Relaxed structures from a DFT study of Mg substituting for Ni at the (110) twin boundary in MnP-type NiSi

They can include metastable forms and reference structures, such as a clean host or a free molecule. Learned potentials proposed many of the starting structures, and made any amorphous part.

A slab (1 Mg, 71 Ni and 72 Si atoms), relaxed in r2SCAN with the first 24 atoms held:
144
Lattice="5.5689 6.1081 0 -5.5689 6.1081 0 0 0 37.12" pbc="T T F"
Si -1.821 2.359 17.306
Si -1.821 8.467 17.306
Ni 0.339 1.717 17.931
Ni -2.386 4.613 17.909
Ni 3.183 4.613 17.909
Ni 0.339 7.825 17.931
Si 1.032 3.9 18.268
Si 1.032 10.008 18.268
Si -3.737 6.305 18.835
Si 1.832 6.305 18.835
Ni -0.304 5.476 19.248
Ni -3.089 8.527 19.225
Ni 2.48 8.527 19.225
Ni -0.304 11.584 19.248
Si -0.96 3.261 19.644
Si -0.96 9.369 19.644
Si -1.754 6.962 20.218
Si 3.815 6.962 20.218
Ni -2.452 4.786 20.535
Ni 3.117 4.786 20.535
Ni 0.395 1.574 20.56
Ni 0.395 7.682 20.56
Si -4.607 5.432 21.175
Si 0.962 5.431 21.175
Si -1.678 5.711 6.491
Si 3.891 5.711 6.491
Ni 0.268 0.662 6.888
Ni -2.465 3.623 6.943
Ni 3.103 3.623 6.943
Ni 0.268 6.77 6.888
Si 0.973 2.779 7.089
Si 0.973 8.887 7.089
Si -3.854 5.214 7.542
Si 1.715 5.215 7.542
Ni -3.096 7.352 8.02
Ni 2.472 7.352 8.02
Ni -0.346 4.444 8.071
Ni -0.346 10.552 8.071
Si -0.966 6.735 8.691
Si 4.603 6.736 8.691
Si -1.859 2.965 8.978
Si -1.859 9.073 8.978
Ni 0.362 2.296 9.464
Ni -2.451 5.24 9.476
Ni 3.118 5.24 9.476
Ni 0.362 8.404 9.463
Si 0.936 4.532 9.973
Si 0.935 10.64 9.973
Si -3.68 6.989 10.336
Si 1.889 6.989 10.336
Ni 2.451 3.126 10.918
Ni -0.331 6.237 10.872
Ni 5.238 6.237 10.872
Ni 2.451 9.234 10.918
Si -0.925 2.39 11.379
Si -0.925 8.498 11.379
Si -1.857 4.84 11.763
Si 3.712 4.841 11.763
Ni 0.349 4.101 12.251
Ni -2.437 7.091 12.316
Ni 3.132 7.091 12.316
Ni 0.349 10.209 12.25
Si -4.626 6.366 12.77
Si 0.942 6.366 12.77
Si 1.857 2.694 13.176
Si 1.857 8.802 13.176
Ni -0.328 1.971 13.664
Ni -3.115 4.955 13.698
Ni 2.454 4.955 13.697
Ni -0.328 8.079 13.664
Si -0.922 4.229 14.151
Si -0.922 10.338 14.151
Si -1.835 6.655 14.596
Si 3.734 6.655 14.597
Ni -5.215 5.934 15.037
Ni 0.354 5.934 15.036
Ni -2.43 2.808 15.074
Ni -2.43 8.917 15.074
Si 0.942 2.054 15.608
Si 0.942 8.162 15.608
Si -3.676 4.531 15.966
Si 1.893 4.531 15.966
Ni -0.318 3.79 16.379
Ni -0.318 9.898 16.38
Ni -3.121 6.758 16.513
Ni 2.448 6.758 16.514
Si -0.885 6.075 16.999
Si 4.683 6.076 17
Si 1.894 3.037 21.459
Si 1.899 9.142 21.468
Ni -0.346 3.725 21.953
Ni -0.338 9.833 21.956
Ni -3.104 6.859 22.109
Ni 2.464 6.86 22.12
Si -0.892 1.495 22.507
Si -0.886 7.601 22.504
Si -1.835 5.132 22.866
Si 3.736 5.132 22.862
Ni -2.434 2.903 23.433
Ni -5.216 5.886 23.417
Ni 0.355 5.888 23.416
Ni -2.428 9.017 23.41
Si 0.962 3.626 23.843
Si 0.965 9.739 23.86
Si -3.707 7.324 24.335
Si 1.856 7.321 24.363
Ni -0.335 1.939 24.748
Ni -3.109 5.072 24.79
Ni 2.455 5.07 24.782
Ni -0.322 8.048 24.752
Si -0.938 5.81 25.331
Si 4.645 5.824 25.35
Si -1.826 9.47 25.639
Si -1.867 3.34 25.698
Ni 0.338 4.075 26.081
Ni 0.375 10.214 26.103
Ni -2.426 7.223 26.232
Ni 3.12 7.203 26.268
Si 0.93 1.818 26.688
Si 0.869 7.971 26.766
Si 1.759 5.525 27.035
Si -3.669 5.481 27.099
Ni 2.438 3.276 27.501
Ni -0.37 6.25 27.638
Ni 5.32 6.213 27.64
Ni 2.454 9.358 27.637
Si -0.91 3.986 28.009
Si -0.968 10.1 27.973
Si 3.84 7.676 28.527
Si -2.013 7.68 28.64
Ni 3.143 5.534 28.756
Ni 0.413 2.336 28.883
Ni -2.381 5.404 28.984
Ni 0.2 8.438 28.967
Si 1.103 6.25 29.496
Si -4.374 6.386 29.55
Si 2.041 3.728 29.781
Si 1.64 10.03 29.887
Ni -0.359 10.896 29.967
Ni -0.075 4.501 30.064
Ni 2.355 7.953 30.099
Si -1.574 3.134 30.662
Si -1.479 9.075 30.757
Mg -1.147 6.512 31.101

A slab (72 Ni and 72 Si atoms), relaxed in r2SCAN with the first 24 atoms held:
144
Lattice="5.5689 6.1081 0 -5.5689 6.1081 0 0 0 37.12" pbc="T T F"
Si -1.821 2.359 17.306
Si -1.821 8.467 17.306
Ni 0.339 1.717 17.931
Ni -2.386 4.613 17.909
Ni 3.183 4.613 17.909
Ni 0.339 7.825 17.931
Si 1.032 3.9 18.268
Si 1.032 10.008 18.268
Si -3.737 6.305 18.835
Si 1.832 6.305 18.835
Ni -0.304 5.476 19.248
Ni -3.089 8.527 19.225
Ni 2.48 8.527 19.225
Ni -0.304 11.584 19.248
Si -0.96 3.261 19.644
Si -0.96 9.369 19.644
Si -1.754 6.962 20.218
Si 3.815 6.962 20.218
Ni -2.452 4.786 20.535
Ni 3.117 4.786 20.535
Ni 0.395 1.574 20.56
Ni 0.395 7.682 20.56
Si -4.607 5.432 21.175
Si 0.962 5.431 21.175
Si -1.677 5.71 6.491
Si 3.892 5.71 6.491
Ni 0.268 0.661 6.888
Ni -2.465 3.622 6.943
Ni 3.104 3.622 6.943
Ni 0.269 6.769 6.888
Si 0.973 2.778 7.088
Si 0.973 8.886 7.088
Si -3.853 5.213 7.542
Si 1.715 5.213 7.542
Ni -3.096 7.351 8.02
Ni 2.473 7.351 8.02
Ni -0.346 4.443 8.071
Ni -0.346 10.551 8.071
Si -0.965 6.735 8.691
Si 4.604 6.735 8.691
Si -1.858 2.964 8.978
Si -1.858 9.072 8.978
Ni 0.362 2.296 9.463
Ni -2.451 5.239 9.475
Ni 3.118 5.239 9.475
Ni 0.362 8.404 9.463
Si 0.936 4.531 9.973
Si 0.936 10.639 9.973
Si -3.679 6.989 10.335
Si 1.89 6.989 10.335
Ni 2.451 3.125 10.918
Ni -0.331 6.237 10.872
Ni 5.238 6.237 10.872
Ni 2.451 9.234 10.918
Si -0.925 2.39 11.378
Si -0.925 8.498 11.379
Si -1.856 4.84 11.762
Si 3.713 4.84 11.763
Ni 0.349 4.1 12.25
Ni -2.437 7.091 12.316
Ni 3.132 7.091 12.316
Ni 0.349 10.208 12.251
Si -4.626 6.366 12.77
Si 0.943 6.366 12.77
Si 1.857 2.694 13.176
Si 1.857 8.802 13.176
Ni -0.328 1.971 13.664
Ni -3.114 4.955 13.698
Ni 2.455 4.955 13.698
Ni -0.328 8.08 13.664
Si -0.922 4.23 14.151
Si -0.922 10.338 14.151
Si -1.834 6.655 14.597
Si 3.735 6.655 14.597
Ni -5.214 5.934 15.036
Ni 0.354 5.934 15.036
Ni -2.429 2.809 15.074
Ni -2.43 8.917 15.074
Si 0.942 2.055 15.608
Si 0.943 8.163 15.608
Si -3.677 4.531 15.966
Si 1.892 4.531 15.966
Ni -0.319 3.79 16.38
Ni -0.318 9.898 16.379
Ni -3.121 6.758 16.513
Ni 2.448 6.758 16.513
Si -0.886 6.076 16.999
Si 4.683 6.075 16.999
Si 1.894 3.037 21.465
Si 1.894 9.144 21.464
Ni -0.341 3.724 21.957
Ni -0.344 9.834 21.953
Ni -3.104 6.86 22.112
Ni 2.461 6.862 22.112
Si -0.893 1.493 22.506
Si -0.888 7.606 22.508
Si -1.835 5.131 22.862
Si 3.727 5.131 22.861
Ni -2.431 2.906 23.424
Ni -5.215 5.888 23.414
Ni 0.353 5.886 23.415
Ni -2.433 9.014 23.423
Si 0.961 3.629 23.856
Si 0.958 9.73 23.851
Si -3.703 7.317 24.347
Si 1.85 7.323 24.341
Ni -0.325 1.937 24.755
Ni -3.11 5.062 24.787
Ni 2.453 5.068 24.8
Ni -0.332 8.043 24.765
Si -0.927 5.805 25.328
Si 4.633 5.807 25.318
Si -1.841 3.35 25.673
Si -1.871 9.44 25.664
Ni 0.354 4.082 26.11
Ni 0.351 10.201 26.091
Ni 3.125 7.197 26.231
Ni -2.43 7.193 26.256
Si 0.918 1.835 26.72
Si 0.891 7.953 26.751
Si -3.73 5.491 27.076
Si 1.816 5.507 27.097
Ni 2.437 3.264 27.599
Ni -0.328 6.217 27.629
Ni 5.268 6.194 27.602
Ni 2.447 9.364 27.569
Si -0.965 10.064 27.945
Si -0.937 3.969 28.036
Si 3.757 7.671 28.436
Si -1.788 7.685 28.533
Ni 0.356 2.311 28.94
Ni 3.14 5.412 28.923
Ni -2.414 5.477 28.908
Ni 0.308 8.517 29.02
Si -4.425 6.176 29.575
Si 0.998 6.258 29.56
Si 1.786 3.871 29.921
Si 1.975 9.9 29.88
Ni -0.325 4.579 30.091
Ni 2.44 7.779 30.19
Ni -3.151 7.864 30.199
Ni 4.709 6.65 30.292
Si -0.516 10.48 30.299
Si -1.253 2.725 30.826

A slab (1 Mg, 71 Ni and 72 Si atoms), relaxed in r2SCAN with the first 24 atoms held:
144
Lattice="5.5689 6.1081 0 -5.5689 6.1081 0 0 0 37.12" pbc="T T F"
Si -1.821 2.359 17.306
Si -1.821 8.467 17.306
Ni 0.339 1.717 17.931
Ni -2.386 4.613 17.909
Ni 3.183 4.613 17.909
Ni 0.339 7.825 17.931
Si 1.032 3.9 18.268
Si 1.032 10.008 18.268
Si -3.737 6.305 18.835
Si 1.832 6.305 18.835
Ni -0.304 5.476 19.248
Ni -3.089 8.527 19.225
Ni 2.48 8.527 19.225
Ni -0.304 11.584 19.248
Si -0.96 3.261 19.644
Si -0.96 9.369 19.644
Si -1.754 6.962 20.218
Si 3.815 6.962 20.218
Ni -2.452 4.786 20.535
Ni 3.117 4.786 20.535
Ni 0.395 1.574 20.56
Ni 0.395 7.682 20.56
Si -4.607 5.432 21.175
Si 0.962 5.431 21.175
Mg -1.636 8.745 6.372
Si 3.885 5.62 6.534
Si -1.669 5.7 6.473
Ni 0.276 0.603 6.878
Ni -2.443 3.617 6.932
Ni 0.276 6.757 6.858
Si 0.964 2.73 7.125
Si 1.035 8.857 7.069
Si 1.742 5.145 7.46
Si -3.841 5.18 7.58
Ni -0.335 4.444 8.042
Ni -3.096 7.34 8.045
Ni 2.487 7.338 8.03
Ni -0.359 10.5 8.052
Si -0.943 6.706 8.696
Si 4.624 6.727 8.681
Si -1.835 2.959 8.973
Si -1.893 9.088 9.01
Ni 3.114 5.222 9.406
Ni 0.361 8.393 9.449
Ni 0.378 2.292 9.469
Ni -2.456 5.237 9.491
Si 0.937 4.541 9.954
Si 0.927 10.624 9.976
Si 1.9 6.981 10.322
Si -3.681 6.979 10.369
Ni 2.439 3.136 10.929
Ni -0.33 6.238 10.878
Ni 5.236 6.233 10.867
Ni 2.458 9.225 10.906
Si -0.921 2.39 11.38
Si -0.931 8.499 11.37
Si -1.858 4.836 11.771
Si 3.707 4.847 11.756
Ni 0.35 4.105 12.245
Ni 0.348 10.209 12.246
Ni -2.435 7.09 12.33
Ni 3.134 7.091 12.312
Si -4.629 6.364 12.775
Si 0.948 6.372 12.768
Si 1.856 2.698 13.18
Si 1.863 8.809 13.171
Ni -0.327 1.976 13.665
Ni -3.114 4.959 13.708
Ni 2.457 4.961 13.698
Ni -0.326 8.081 13.658
Si -0.92 4.233 14.149
Si -0.92 10.34 14.148
Si -1.83 6.658 14.603
Si 3.736 6.66 14.597
Ni -5.215 5.937 15.04
Ni 0.356 5.937 15.035
Ni -2.429 2.813 15.075
Ni -2.428 8.921 15.073
Si 0.943 2.057 15.61
Si 0.942 8.165 15.605
Si -3.678 4.531 15.969
Si 1.893 4.532 15.965
Ni -0.318 3.792 16.379
Ni -0.318 9.899 16.378
Ni -3.121 6.758 16.514
Ni 2.447 6.759 16.511
Si -0.885 6.076 17
Si 4.682 6.076 17
Si 1.898 3.034 21.468
Si 1.898 9.142 21.468
Ni -0.342 3.723 21.957
Ni -0.342 9.832 21.957
Ni -3.105 6.86 22.112
Ni 2.464 6.86 22.112
Si -0.891 1.494 22.507
Si -0.891 7.603 22.507
Si -1.838 5.129 22.865
Si 3.731 5.129 22.865
Ni -2.435 2.901 23.432
Ni -5.216 5.882 23.408
Ni 0.353 5.882 23.408
Ni -2.435 9.009 23.432
Si 0.954 3.627 23.865
Si 0.954 9.735 23.865
Si -3.718 7.314 24.342
Si 1.851 7.314 24.342
Ni -0.332 1.934 24.759
Ni -3.112 5.06 24.793
Ni 2.457 5.06 24.793
Ni -0.332 8.042 24.759
Si -0.926 5.797 25.324
Si 4.643 5.798 25.325
Si -1.86 3.338 25.687
Si -1.86 9.446 25.686
Ni 0.35 4.074 26.118
Ni 0.35 10.183 26.118
Ni -2.436 7.197 26.232
Ni 3.133 7.197 26.233
Si 0.909 1.815 26.723
Si 0.909 7.923 26.723
Si -3.726 5.484 27.084
Si 1.843 5.485 27.083
Ni 2.44 3.236 27.601
Ni -0.316 6.189 27.613
Ni 5.253 6.189 27.613
Ni 2.44 9.344 27.602
Si -0.97 3.973 27.996
Si -0.97 10.081 27.995
Si -1.796 7.624 28.522
Si 3.774 7.625 28.523
Ni 0.311 2.345 28.913
Ni -2.429 5.441 28.915
Ni 3.139 5.442 28.913
Ni 0.31 8.453 28.913
Si -4.501 6.293 29.514
Si 1.067 6.293 29.513
Si 1.751 3.901 29.877
Si 1.749 10.009 29.878
Ni -0.296 4.682 30.011
Ni -0.298 10.792 30.01
Ni -3.198 7.902 30.164
Ni 2.37 7.902 30.163
Si -1.512 3.044 30.625
Si -1.51 9.151 30.625

A slab (1 Mg, 71 Ni and 72 Si atoms), relaxed in r2SCAN with the first 24 atoms held:
144
Lattice="5.5689 6.1081 0 -5.5689 6.1081 0 0 0 37.12" pbc="T T F"
Si -1.821 2.359 17.306
Si -1.821 8.467 17.306
Ni 0.339 1.717 17.931
Ni -2.386 4.613 17.909
Ni 3.183 4.613 17.909
Ni 0.339 7.825 17.931
Si 1.032 3.9 18.268
Si 1.032 10.008 18.268
Si -3.737 6.305 18.835
Si 1.832 6.305 18.835
Ni -0.304 5.476 19.248
Ni -3.089 8.527 19.225
Ni 2.48 8.527 19.225
Ni -0.304 11.584 19.248
Si -0.96 3.261 19.644
Si -0.96 9.369 19.644
Si -1.754 6.962 20.218
Si 3.815 6.962 20.218
Ni -2.452 4.786 20.535
Ni 3.117 4.786 20.535
Ni 0.395 1.574 20.56
Ni 0.395 7.682 20.56
Si -4.607 5.432 21.175
Si 0.962 5.431 21.175
Si -1.678 5.714 6.49
Si 3.891 5.715 6.491
Ni 0.268 0.665 6.888
Ni -2.466 3.627 6.942
Ni 3.103 3.627 6.942
Ni 0.268 6.773 6.888
Si 0.972 2.783 7.089
Si 0.972 8.891 7.089
Si -3.854 5.218 7.542
Si 1.715 5.218 7.542
Ni -3.097 7.355 8.02
Ni 2.472 7.355 8.02
Ni -0.347 4.448 8.071
Ni -0.347 10.556 8.071
Si -0.966 6.739 8.691
Si 4.603 6.739 8.691
Si -1.859 2.968 8.978
Si -1.859 9.076 8.978
Ni 0.361 2.3 9.464
Ni -2.452 5.243 9.476
Ni 3.117 5.243 9.476
Ni 0.361 8.408 9.463
Si 0.935 4.535 9.973
Si 0.935 10.643 9.973
Si -3.68 6.992 10.336
Si 1.889 6.992 10.336
Ni 2.45 3.129 10.918
Ni -0.332 6.24 10.872
Ni 5.237 6.24 10.872
Ni 2.45 9.237 10.918
Si -0.926 2.393 11.379
Si -0.926 8.502 11.379
Si -1.857 4.843 11.763
Si 3.712 4.843 11.763
Ni 0.348 4.103 12.25
Ni -2.438 7.094 12.316
Ni 3.131 7.094 12.316
Ni 0.348 10.211 12.25
Si -4.627 6.369 12.77
Si 0.942 6.369 12.77
Si 1.857 2.697 13.176
Si 1.857 8.805 13.176
Ni -0.328 1.974 13.665
Ni -3.115 4.958 13.698
Ni 2.454 4.958 13.698
Ni -0.329 8.082 13.664
Si -0.923 4.232 14.151
Si -0.923 10.34 14.151
Si -1.835 6.657 14.596
Si 3.734 6.657 14.596
Ni -5.215 5.936 15.037
Ni 0.354 5.936 15.037
Ni -2.43 2.811 15.075
Ni -2.43 8.919 15.075
Si 0.942 2.056 15.608
Si 0.942 8.164 15.607
Si -3.677 4.532 15.966
Si 1.892 4.532 15.966
Ni -0.319 3.791 16.379
Ni -0.319 9.899 16.379
Ni -3.122 6.759 16.513
Ni 2.448 6.759 16.513
Si -0.887 6.076 17
Si 4.683 6.076 17
Si 1.898 3.036 21.47
Si 1.895 9.144 21.465
Ni -0.342 3.726 21.956
Ni -0.343 9.834 21.955
Ni -3.106 6.863 22.109
Ni 2.463 6.859 22.11
Si -0.891 1.495 22.505
Si -0.893 7.605 22.508
Si -1.843 5.13 22.866
Si 3.731 5.13 22.864
Ni -2.434 2.903 23.425
Ni -5.214 5.886 23.407
Ni 0.349 5.881 23.412
Ni -2.433 9.012 23.439
Si 0.959 3.629 23.86
Si 0.956 9.737 23.859
Si -3.719 7.317 24.339
Si 1.843 7.321 24.331
Ni -0.332 1.938 24.753
Ni -3.112 5.061 24.801
Ni 2.458 5.067 24.794
Ni -0.335 8.045 24.759
Si -0.931 5.805 25.331
Si 4.647 5.806 25.32
Si -1.852 3.344 25.677
Si -1.843 9.463 25.699
Ni 0.345 4.084 26.112
Ni 0.368 10.199 26.11
Ni -2.437 7.207 26.228
Ni 3.128 7.203 26.211
Si 0.906 1.832 26.729
Si 0.895 7.919 26.721
Si -3.711 5.493 27.097
Si 1.838 5.49 27.082
Ni 2.446 3.24 27.593
Ni -0.315 6.192 27.635
Ni 5.271 6.2 27.633
Ni 2.432 9.335 27.579
Si -0.939 3.933 28.028
Si -0.903 10.122 28.005
Si -1.832 7.611 28.494
Si 3.73 7.625 28.464
Ni -2.407 5.409 28.931
Ni 3.143 5.366 28.929
Ni 0.295 2.251 28.959
Ni 0.273 8.451 28.954
Si -4.43 6.19 29.567
Si 1.032 6.235 29.557
Si 1.713 9.951 29.842
Si 1.702 3.839 29.865
Ni -0.32 4.603 30.07
Ni 2.38 7.821 30.184
Ni -3.117 7.913 30.203
Si -1.438 9.536 30.376
Si -1.593 3.042 30.8
Mg 4.433 6.257 30.93

A slab (72 Ni and 72 Si atoms), relaxed in r2SCAN with the first 24 atoms held:
144
Lattice="5.5689 6.1081 0 -5.5689 6.1081 0 0 0 37.12" pbc="T T F"
Si -1.821 2.359 17.306
Si -1.821 8.467 17.306
Ni 0.339 1.717 17.931
Ni -2.386 4.613 17.909
Ni 3.183 4.613 17.909
Ni 0.339 7.825 17.931
Si 1.032 3.9 18.268
Si 1.032 10.008 18.268
Si -3.737 6.305 18.835
Si 1.832 6.305 18.835
Ni -0.304 5.476 19.248
Ni -3.089 8.527 19.225
Ni 2.48 8.527 19.225
Ni -0.304 11.584 19.248
Si -0.96 3.261 19.644
Si -0.96 9.369 19.644
Si -1.754 6.962 20.218
Si 3.815 6.962 20.218
Ni -2.452 4.786 20.535
Ni 3.117 4.786 20.535
Ni 0.395 1.574 20.56
Ni 0.395 7.682 20.56
Si -4.607 5.432 21.175
Si 0.962 5.431 21.175
Si -1.678 5.713 6.49
Si 3.891 5.713 6.491
Ni 0.267 0.664 6.888
Ni -2.466 3.625 6.943
Ni 3.103 3.626 6.943
Ni 0.267 6.772 6.888
Si 0.972 2.781 7.089
Si 0.972 8.889 7.089
Si -3.854 5.217 7.543
Si 1.714 5.217 7.542
Ni -3.097 7.354 8.02
Ni 2.472 7.354 8.02
Ni -0.347 4.447 8.071
Ni -0.347 10.555 8.071
Si -0.967 6.738 8.691
Si 4.603 6.738 8.692
Si -1.859 2.967 8.978
Si -1.859 9.075 8.978
Ni 0.361 2.298 9.464
Ni -2.452 5.242 9.476
Ni 3.117 5.242 9.475
Ni 0.361 8.406 9.463
Si 0.935 4.534 9.973
Si 0.935 10.642 9.973
Si -3.68 6.991 10.336
Si 1.889 6.991 10.336
Ni 2.45 3.128 10.918
Ni -0.332 6.239 10.872
Ni 5.237 6.239 10.873
Ni 2.45 9.236 10.918
Si -0.926 2.392 11.379
Si -0.926 8.501 11.378
Si -1.857 4.842 11.763
Si 3.712 4.842 11.763
Ni 0.348 4.102 12.25
Ni -2.437 7.093 12.316
Ni 3.131 7.093 12.316
Ni 0.348 10.211 12.251
Si -4.626 6.368 12.77
Si 0.942 6.368 12.77
Si 1.857 2.696 13.176
Si 1.857 8.804 13.176
Ni -0.328 1.973 13.664
Ni -3.115 4.957 13.698
Ni 2.454 4.957 13.697
Ni -0.329 8.081 13.664
Si -0.923 4.231 14.151
Si -0.923 10.339 14.151
Si -1.835 6.656 14.597
Si 3.734 6.656 14.597
Ni -5.215 5.935 15.037
Ni 0.354 5.935 15.037
Ni -2.43 2.809 15.074
Ni -2.43 8.918 15.074
Si 0.942 2.055 15.608
Si 0.942 8.163 15.607
Si -3.677 4.532 15.966
Si 1.892 4.532 15.966
Ni -0.319 3.79 16.379
Ni -0.319 9.899 16.38
Ni -3.121 6.759 16.513
Ni 2.447 6.759 16.514
Si -0.886 6.076 17
Si 4.683 6.076 17
Si 1.894 3.037 21.462
Si 1.899 9.142 21.468
Ni -0.347 3.726 21.951
Ni -0.338 9.831 21.962
Ni -3.107 6.863 22.106
Ni 2.464 6.859 22.121
Si -0.891 1.496 22.508
Si -0.892 7.6 22.501
Si -1.84 5.133 22.866
Si 3.736 5.132 22.862
Ni -2.432 2.905 23.431
Ni -5.218 5.883 23.415
Ni 0.354 5.891 23.412
Ni -2.432 9.014 23.419
Si 0.956 3.627 23.846
Si 0.966 9.74 23.865
Si -3.717 7.319 24.328
Si 1.863 7.321 24.364
Ni -0.323 8.051 24.743
Ni -0.337 1.936 24.754
Ni -3.109 5.066 24.8
Ni 2.452 5.07 24.777
Si -0.934 5.802 25.322
Si 4.647 5.817 25.349
Si -1.877 3.328 25.697
Si -1.831 9.472 25.656
Ni 0.334 4.063 26.087
Ni 0.376 10.204 26.113
Ni -2.428 7.219 26.208
Ni 3.127 7.194 26.284
Si 0.927 1.814 26.696
Si 0.881 7.944 26.733
Si 1.765 5.505 27.035
Si -3.672 5.479 27.117
Ni 2.445 3.261 27.545
Ni -0.378 6.221 27.611
Ni 5.308 6.216 27.642
Ni 2.451 9.335 27.64
Si -0.911 3.944 28.004
Si -0.976 10.109 27.974
Si -2.081 7.577 28.541
Si 3.835 7.666 28.581
Ni 3.131 5.533 28.777
Ni 0.423 2.325 28.903
Ni 0.276 8.47 28.905
Ni -2.395 5.309 29.019
Si 1.092 6.248 29.491
Si -4.369 6.381 29.556
Si 1.972 3.777 29.829
Si 1.626 10.016 29.909
Ni -0.135 4.532 30.045
Ni -0.364 10.904 29.974
Ni 2.34 7.914 30.168
Ni -0.953 6.864 30.302
Si -1.453 9.038 30.585
Si -1.643 3.188 30.669
